Relaxed structures: amorphous Zr61Ti23La16 oxide

A learned potential made each cell by melting and quenching, and DFT then relaxed it at 0 K.

A cell of the glass, with its volume free (La6O67Ti8Zr21), relaxed in r2SCAN+rVV10:
102
Lattice="10.9774 0 0 0 10.9774 0 0 0 10.9774" pbc="T T T"
Zr 1.581 3.159 0
Zr 4.486 0.922 0.104
Zr 8.422 4.484 0.303
O 1.044 9.884 0.439
La 8.265 1.046 0.541
Zr 10.973 6.532 0.653
O 7.679 9.684 0.675
O 0.179 1.947 1.032
O 5.426 2.463 1.134
Zr 4.861 4.438 1.115
Zr 3.81 7.753 1.116
O 4.775 10.19 1.283
O 2.695 0.889 1.431
O 2.945 3.824 1.418
O 0.589 4.676 1.526
O 1.88 6.915 1.476
Ti 9.288 9.039 1.456
Ti 0.82 0.207 1.553
O 9.138 5.786 1.741
O 8.311 3.081 1.752
O 5.726 7.626 1.821
O 9.904 10.714 1.848
O 10.629 7.792 2.367
O 7.035 0.656 2.538
O 3.963 5.872 2.494
Zr 6.466 9.547 2.526
O 6.148 4.538 2.663
Ti 2.127 5.09 2.651
O 8.222 8.376 2.787
O 3.207 8.747 2.861
La 10.332 3.084 3.083
Zr 3.522 10.876 3.059
Zr 6.455 2.486 3.226
O 1.318 10.482 3.246
Zr 1.318 8.303 3.449
O 4.529 1.89 3.542
Zr 5.73 6.488 3.613
Zr 9.175 6.626 3.688
O 1.555 3.848 3.795
O 5.24 10.342 3.946
O 1.852 6.558 4.29
O 6.279 8.286 4.303
O 8.263 2.38 4.512
O 10.02 4.962 4.525
O 7.502 5.918 4.528
O 10.703 1.212 4.632
O 3.028 0.362 4.986
O 9.998 8.028 4.974
O 5.855 3.475 5.302
O 4.528 6.424 5.266
O 8.177 10.505 5.282
O 1.612 9.014 5.416
Zr 4.033 2.054 5.526
Ti 9.104 1.113 5.618
Zr 1.166 0.153 5.736
O 3.277 3.959 5.848
Zr 6.111 9.726 5.798
O 5.618 0.79 6.032
La 0.935 4.342 6.106
Zr 2.852 7.546 6.138
La 8.204 4.229 6.177
Ti 9.249 9.066 6.246
Zr 4.855 4.859 6.478
O 1.954 1.997 6.579
O 10.076 2.676 6.714
O 7.621 8.511 6.746
O 4.455 8.83 6.655
O 10.251 10.725 6.741
O 1.897 6.118 7.195
O 7.976 1.599 7.375
O 9.923 5.434 7.431
O 4.304 2.262 7.708
O 1.819 10.861 7.722
O 6.495 4.749 7.772
Zr 6.071 1.219 8.01
O 2.573 8.345 8.041
O 9.862 8.312 7.985
O 6.082 10.203 7.975
O 4.305 6.097 8.053
Ti 2.547 1.464 8.342
Zr 9.824 1.803 8.584
Ti 4.265 9.17 8.601
Ti 9.827 6.521 8.778
O 0.866 2.042 9.151
Zr 2.595 6.46 9.226
O 7.974 6.673 9.226
La 0.616 9.47 9.196
O 3.863 10.909 9.236
Zr 5.995 6.077 9.276
La 7.798 9.11 9.284
O 5.63 8.109 9.365
O 9.485 0.054 9.511
O 0.639 7.102 9.647
O 1.787 4.732 9.834
O 6.293 0.965 10.038
O 8.889 2.882 9.959
O 3.211 2.242 10.114
O 9.992 5.29 10.276
O 3.228 8.341 10.27
O 4.253 5.99 10.719
O 6.516 4.762 10.772
O 9.71 8.133 10.88

A cell of the glass, with its volume free (La6O67Ti8Zr21), relaxed in r2SCAN+rVV10:
102
Lattice="10.8585 0 0 0 10.8585 0 0 0 10.8585" pbc="T T T"
La 10.708 0.562 0.061
O 3.568 3.449 0.115
Zr 2.067 8.813 0.135
O 9.524 9.487 0.337
O 7.571 0.834 0.393
Zr 2.696 5.346 0.413
O 0.685 4.451 0.478
Zr 10.209 6.099 0.515
O 1.179 6.975 0.562
Zr 3.207 1.59 0.711
O 4.611 5.858 0.76
O 5.023 0.481 1.034
O 1.257 1.868 1.219
O 3.91 8.737 1.207
Zr 8.098 8.732 1.431
O 7.689 2.946 1.604
O 6.395 7.505 1.714
O 1.139 9.575 1.83
La 6.492 4.945 1.899
O 9.222 5.07 1.966
Zr 6.592 1.236 2.161
O 9.666 7.538 2.294
O 9.596 1.099 2.382
O 5.356 2.936 2.42
O 6.95 9.965 2.493
O 2.564 4.692 2.568
La 0.135 3.229 2.655
O 3.085 1.863 2.812
Zr 5.102 8.997 2.787
O 1.509 7.112 3.251
Ti 3.911 3.45 3.355
Zr 0.332 8.723 3.455
O 4.736 5.181 3.79
Zr 9.073 6.128 3.785
Ti 2.949 6.216 3.776
O 4.885 10.726 3.91
Ti 9.185 0.668 4.028
O 4.216 7.665 4.006
O 9.295 9.611 3.989
O 7.301 1.247 4.06
O 10.614 4.955 4.337
O 7.577 4.731 4.358
O 7.591 7.368 4.524
O 0.121 0.611 4.705
La 2.688 0.551 4.689
O 9.531 2.529 4.816
O 1.539 9.26 5.048
O 1.484 2.727 5.124
O 4.01 2.89 5.102
O 10.146 7.4 5.139
O 2.321 5.505 5.348
Zr 6.144 0.372 5.59
La 5.758 6.353 5.629
Zr 8.427 8.759 5.837
O 6.249 9.15 5.913
Ti 0.088 1.924 6.02
Zr 8.095 3.614 5.971
O 8.259 0.013 6.064
Zr 0.226 5.707 6.124
Ti 2.806 3.713 6.316
O 6.781 2.136 6.542
O 4.241 0.151 6.569
O 9.243 5.161 6.781
O 1.201 0.547 6.953
Zr 1.041 9.233 7.008
O 4.409 7.659 7.087
O 0.919 4.021 7.188
O 4.005 4.996 7.193
O 9.946 9.223 7.185
O 9.432 2.288 7.322
O 6.826 4.725 7.297
O 1.262 7.135 7.278
Ti 4.836 9.418 7.499
O 3.244 2.557 7.578
O 8.127 7.642 7.731
Ti 8.085 1.031 7.755
O 6.405 10.682 7.889
O 2.801 9.535 7.971
Zr 3.009 6.568 8.078
Zr 2.717 0.747 8.473
Zr 7.975 5.817 8.672
La 5.17 3.58 8.812
O 8.913 10.85 8.986
O 7.045 1.974 9.138
O 6.024 6.437 9.235
Zr 9.295 8.854 9.206
O 1.251 1.92 9.27
Zr 0.503 3.778 9.306
O 2.237 5.007 9.281
O 4.856 9.327 9.34
O 9.939 5.303 9.38
O 0.492 9.014 9.399
O 4.405 1.323 9.534
O 3.263 7.301 9.944
Zr 6.094 0.11 9.971
O 7.254 4.349 10.226
O 9.761 2.709 10.338
O 8.677 7.159 10.45
O 2.362 10.8 10.474
Zr 5.335 7.637 10.615
O 6.946 9.109 10.568
Ti 8.017 2.705 10.676

A cell of the glass, with its volume free (La4O64Ti8Zr21), relaxed in r2SCAN+rVV10:
97
Lattice="10.807 0 0 0 10.807 0 0 0 10.807" pbc="T T T"
Zr 1.22 5.007 0.079
La 9.601 8.707 0.231
O 7.288 9.483 0.243
Ti 0.806 1.354 0.473
O 3.557 8.52 0.535
O 7.09 4.314 0.717
O 5.955 7.02 0.894
O 0.61 7.102 0.97
O 3.126 5.591 1.088
Zr 5.552 8.989 1.13
O 0.274 10.47 1.335
Zr 8.426 2.858 1.785
O 8.682 7.034 1.781
O 10.468 2.161 1.885
O 2.226 1.647 2.126
O 0.835 4.626 2.08
O 5.147 2.41 2.24
Zr 7.064 5.808 2.15
La 1.977 8.74 2.195
Zr 10.488 6.286 2.547
O 4.459 10.233 2.521
Ti 3.938 1.202 2.633
O 9.186 4.669 2.574
Ti 3.406 5.833 2.82
O 8.226 1.096 2.899
O 10.023 8.794 2.908
O 5.168 5.342 3.032
O 6.791 8.649 3.019
O 3.988 7.684 3.09
Zr 10.334 0.105 3.218
Zr 1.268 3.089 3.245
O 7.149 3.799 3.375
O 1.701 6.639 3.624
O 3.017 4.192 3.754
Zr 5.228 3.52 4.053
O 1.234 10 4.143
O 7.47 6.306 4.194
Zr 8.524 8.174 4.164
Zr 5.165 8.921 4.198
O 0.364 1.622 4.31
O 3.866 1.699 4.373
O 9.957 6.587 4.5
Ti 7.755 0.991 4.664
Zr 8.705 4.679 4.677
O 8.987 10.333 4.754
O 6.311 10.586 4.829
O 0.234 4.179 4.891
O 8.805 2.626 5.107
O 6.298 2.149 5.302
Zr 1.402 5.824 5.55
O 3.799 9.887 5.507
O 5.562 7.737 5.736
O 5.718 4.637 5.906
Zr 4.91 0.902 6.076
Zr 1.757 9.979 6.072
Zr 10.56 2.308 6.194
O 8.252 8.073 6.322
O 2.826 4.798 6.473
O 2.382 7.793 6.494
O 1.34 1.059 6.631
O 8.517 5.313 6.558
Zr 6.819 6.474 7.016
O 4.124 2.447 7.108
O 0.207 9.097 7.08
O 9.357 1.016 7.161
Ti 4.457 4.406 7.187
O 0.32 6.146 7.172
Zr 4.419 8.542 7.269
O 5.496 10.341 7.43
Ti 9.338 8.776 7.636
O 0.32 3.492 7.705
O 4.82 6.213 7.67
O 2.931 10.228 7.983
Zr 9.69 5.025 8.308
Zr 1.392 7.52 8.372
O 6.304 8.134 8.374
La 2.257 2.036 8.546
O 8.671 3.217 8.473
O 7.367 5.416 8.792
O 9.756 7.476 8.819
O 6.988 1.334 8.884
Ti 8.936 1.375 8.875
O 3.418 7.98 8.914
O 8.725 10.009 8.892
O 5.009 3.96 9.065
Zr 6.6 10.131 9.154
O 2.092 5.84 9.302
Zr 6.974 3.527 9.616
O 10.608 1.175 9.783
O 1.205 8.935 9.846
Ti 2.955 9.684 9.868
La 4.539 6.217 10.035
O 10.156 5.047 10.228
O 4.92 10.19 10.245
O 2.367 0.522 10.505
O 1.555 3.042 10.617
O 8.271 2.166 10.792

A cell of the glass, with its volume free (La6O67Ti8Zr21), relaxed in r2SCAN+rVV10:
102
Lattice="11.07 0 0 0 11.07 0 0 0 11.07" pbc="T T T"
O 3.258 7.687 0.025
Ti 9.248 3.196 0.094
Zr 3.603 5.652 0.073
O 7.979 6.637 0.088
O 7.584 3.95 0.217
Zr 1.483 8.862 0.371
Zr 1.936 1.501 0.537
Ti 5.034 8.663 0.584
Zr 8.856 8.34 0.781
O 6.827 8.876 0.968
O 4.763 4.259 1.103
Zr 6.55 5.469 1.167
O 11.054 7.166 1.153
O 1.198 10.768 1.181
O 1.729 3.339 1.29
Zr 0.537 5.082 1.33
O 9.993 3.916 1.501
O 9.254 10.543 1.55
O 5.081 7.046 1.664
O 4.548 9.953 1.759
O 6.127 1.466 1.861
O 2.547 5.818 1.959
O 1.892 8.595 2.41
O 2.905 1.159 2.548
Ti 4.758 0.722 2.706
O 8.958 7.93 2.687
O 7.004 4.643 2.888
La 3.227 3.716 3.139
O 8.497 1.743 3.207
Zr 10.974 7.632 3.194
Zr 1.641 10.621 3.246
O 0.133 5.491 3.268
Ti 3.197 7.095 3.37
La 6.374 8.866 3.353
Zr 9.392 0.041 3.594
Zr 6.9 2.822 3.607
O 0.38 1.146 3.699
O 4.887 2.35 3.859
O 11.032 9.602 3.92
O 4.006 5.689 4.229
O 5.286 10.868 4.223
O 1.701 7.052 4.448
O 4.253 8.228 4.382
O 8.129 9.89 4.472
O 6.65 7.128 4.882
O 1.543 3.578 5.034
O 2.528 10.293 5.001
O 10.28 7.092 5.082
Ti 0.122 2.165 5.27
Zr 0.227 5.301 5.315
O 9.695 0.933 5.504
O 7.143 3.195 5.551
O 10.075 3.689 5.602
Zr 4.955 6.666 5.882
La 8.382 7.988 6.008
Zr 4.321 10.426 6.014
La 1.347 8.56 6.26
O 4.494 4.804 6.727
O 0.751 1.564 6.847
O 3.469 7.578 6.906
O 5.794 9.355 6.897
Zr 8.33 3.684 6.98
O 0.882 6.229 6.977
O 10.319 9.457 7.036
O 4.037 1.029 7.067
La 2.959 3.098 7.072
Ti 9.597 0.286 7.219
O 8.904 5.606 7.305
O 7.975 10.817 7.443
O 6.179 6.507 7.685
O 3.068 9.874 7.734
O 9.334 2.145 7.873
O 1.041 3.903 8.165
O 8.107 8.154 8.365
O 7.039 4.177 8.535
Ti 5.139 4.976 8.488
Zr 6.702 9.796 8.681
Zr 0.076 2.284 8.886
Zr 0.496 5.76 8.911
Zr 3.346 8.115 8.898
O 10.418 0.073 9
O 4.411 3.37 9.018
O 3.522 6.01 9.047
Zr 7.814 6.153 9.024
Zr 10.061 8.86 8.972
Zr 3.576 0.346 9.1
O 1.178 7.972 9.057
O 5.643 0.335 9.272
O 1.96 1.601 9.395
O 9.91 6.839 9.436
O 5.213 8.717 9.726
O 10.127 4.058 9.776
O 8.421 9.84 10.11
O 2.739 9.911 10.214
O 5.689 5.718 10.259
O 1.554 5.432 10.605
La 5.94 2.322 10.65
O 8.318 1.484 10.79
Ti 9.55 0.18 10.926
O 10.617 9.269 10.9
O 10.834 1.736 10.956
O 3.833 1.254 11.056

A cell of the glass, with its volume free (La6O67Ti8Zr21), relaxed in r2SCAN+rVV10:
102
Lattice="10.9724 0 0 0 10.9724 0 0 0 10.9724" pbc="T T T"
O 3.38 0.976 0.037
O 7.466 2.574 0.199
Zr 10.385 4.169 0.301
O 3.84 9.061 0.252
La 0.523 8.286 0.459
O 1.382 3.488 0.744
La 6.445 4.746 0.659
Zr 4.823 10.831 0.672
O 2.638 7.037 0.996
O 8.969 10.496 1.031
O 8.729 5 1.302
Zr 2.708 4.952 1.378
Zr 8.312 1.304 1.546
O 9.85 2.598 1.526
O 4.279 3.645 1.483
Zr 8.019 8.817 1.603
O 9.66 7.642 1.658
O 1.274 0.997 1.759
Ti 4.267 7.953 1.819
O 5.908 9.012 1.845
O 6.255 0.924 1.948
O 0.166 5.389 1.935
O 4.789 6.209 2.376
Ti 9.536 5.896 2.692
O 1.06 8.954 2.702
O 3.884 0.531 2.786
Zr 4.957 2.365 2.859
O 6.498 3.994 3.133
O 7.738 6.904 3.098
La 0.424 2.833 3.203
O 3.687 8.839 3.182
Zr 1.959 10.706 3.176
O 2.273 4.644 3.289
O 8.04 9.827 3.442
O 8.634 1.613 3.637
O 9.508 4.287 3.99
Zr 6.075 6.036 3.964
La 5.765 10.117 4.029
O 0.324 0.664 4.199
O 6.123 1.563 4.548
O 4.044 3.087 4.45
Zr 7.711 3.214 4.649
O 10.368 6.539 4.629
Zr 0.871 8.082 4.61
Zr 9.353 10.908 4.667
O 10.181 9.119 4.807
O 2.115 9.791 4.984
O 6.051 7.881 5.087
Zr 2.914 4.686 5.159
O 1.121 3.571 5.446
O 7.437 5.363 5.376
O 4.619 5.779 5.404
O 1.919 6.508 5.539
La 8.428 7.773 5.601
O 2.87 1.17 5.88
Zr 10.428 4.761 6.034
Zr 4.843 1.932 6.135
O 8.121 10.392 6.145
O 9.041 3.152 6.272
O 6.395 3.374 6.286
O 4.92 10.674 6.263
Ti 3.08 10.24 6.476
O 3.461 8.406 6.726
O 0.806 8.651 6.772
O 3.409 3.51 6.897
Zr 5.095 7.222 6.89
Zr 1.61 2.153 7.213
Ti 7.28 4.672 7.304
O 8.955 5.751 7.257
Ti 1.815 7.187 7.402
O 10.82 0.8 7.5
O 0.338 6.136 7.575
O 7.08 7.9 7.604
O 0.135 3.54 7.65
O 5.522 1.635 8.016
O 5.831 5.509 7.99
O 3.371 6.178 8.008
O 2.236 10.854 7.972
La 6.649 10.306 8.062
Zr 9.522 2.318 8.236
Zr 0.419 9.943 8.379
O 7.857 3.535 8.668
O 8.112 0.975 8.788
Zr 3.847 4.097 8.83
O 5.021 8.252 8.804
Ti 9.793 6.579 8.865
O 10.047 8.38 8.98
O 2.375 2.606 9.058
O 1.828 8.101 9.166
Ti 6.644 2.077 9.523
Ti 6.749 7.428 9.549
O 8.108 6.189 9.7
O 5.411 3.502 9.871
Zr 3.584 7.31 9.938
O 10.54 2.526 9.984
O 6.052 0.38 10.216
O 10.775 5.937 10.228
O 3.188 5.237 10.312
O 0.679 10.571 10.264
O 7.404 8.754 10.502
Zr 1.484 1.484 10.792
O 5.491 6.727 10.774

A cell of the glass, with its volume free (La6O67Ti8Zr21), relaxed in r2SCAN+rVV10:
102
Lattice="10.7749 0 0 0 10.7749 0 0 0 10.7749" pbc="T T T"
O 9.532 3.334 0.052
O 7.343 1.128 0.233
O 3.321 3.914 0.169
Zr 6.388 5.976 0.214
O 10.048 7.637 0.811
O 1.311 10.006 0.81
La 2.235 7.651 0.91
Zr 5.121 2.823 0.956
O 0.599 5.111 1.039
O 8.254 5.571 1.146
Ti 8.257 3.785 1.317
O 1.115 2.227 1.649
O 5.383 4.803 1.615
O 5.825 7.291 1.739
O 5.287 0.898 1.835
O 3.983 9.088 1.821
O 7.221 9.755 1.818
O 9.165 1.368 1.876
Zr 2.108 4.02 1.998
Ti 7.11 0.94 2.289
O 6.899 2.856 2.315
O 2.977 5.911 2.35
La 2.844 0.364 2.373
Zr 9.988 6.217 2.385
La 9.888 9.58 2.387
Ti 5.617 8.936 2.544
O 3.75 2.825 2.647
O 0.732 7.858 2.74
O 9.338 4.022 2.824
Zr 10.558 2.248 3.248
Zr 4.854 5.965 3.178
O 8.744 7.529 3.436
O 6.932 5.602 3.714
O 1.327 3.538 3.824
O 0.332 0.413 3.852
O 7.513 0.773 4.018
O 0.254 5.913 4.113
O 5.569 7.73 4.096
O 5.146 10.1 4.138
O 2.415 9.397 4.151
O 2.728 1.235 4.537
Ti 3.855 2.656 4.621
O 4.788 4.439 4.571
La 7.415 3.525 4.695
Ti 7.567 6.912 4.759
Zr 1.202 7.606 4.763
O 3.343 6.736 5.024
O 5.423 1.945 5.105
Zr 4.054 8.729 5.225
O 9.642 2.653 5.262
O 10.567 8.974 5.273
O 8.667 5.627 5.638
Zr 6.369 0.143 5.739
O 7.458 8.845 5.682
Zr 1.412 10.736 5.655
La 0.547 4.435 5.85
O 3.087 3.511 6.211
O 6.129 6.256 6.319
Zr 4.39 5.276 6.445
O 8.264 0.439 6.506
O 2.244 8.903 6.455
O 0.923 2.074 6.678
O 0.906 6.618 6.669
Zr 9.131 9.299 6.773
O 4.999 9.533 6.829
O 3.072 0.703 6.946
O 7.296 3.61 7.08
O 10.696 10.716 7.212
Zr 9.614 1.793 7.298
O 5.794 1.09 7.603
O 8.671 7.413 7.64
Ti 2.364 2.32 7.666
Zr 8.43 5.33 7.675
O 3.69 6.647 7.767
O 9.954 3.884 7.892
Zr 1.908 7.66 8.069
La 6.137 7.83 8.126
O 4.634 4.165 8.284
O 1.848 3.924 8.602
Zr 4.182 0.145 8.651
Zr 6.352 2.739 8.692
O 8.108 9.546 8.668
O 8.259 1.855 8.893
O 0.205 8.668 8.858
O 6.955 5.701 8.976
O 2.689 9.335 9.155
O 2.433 1.18 9.271
O 10.669 1.507 9.353
O 9.76 5.91 9.358
Ti 3.447 5.077 9.49
O 1.816 6.208 9.673
Zr 9.316 7.864 9.737
O 5.403 9.646 9.66
Zr 0.955 10.491 9.681
Zr 0.24 4.472 9.788
O 4.894 1.79 9.899
O 4.493 6.363 10.235
O 7.364 7.851 10.438
Zr 7.171 9.977 10.423
Ti 9.223 1.425 10.535
O 6.703 3.721 10.607
O 9.497 10.277 10.686
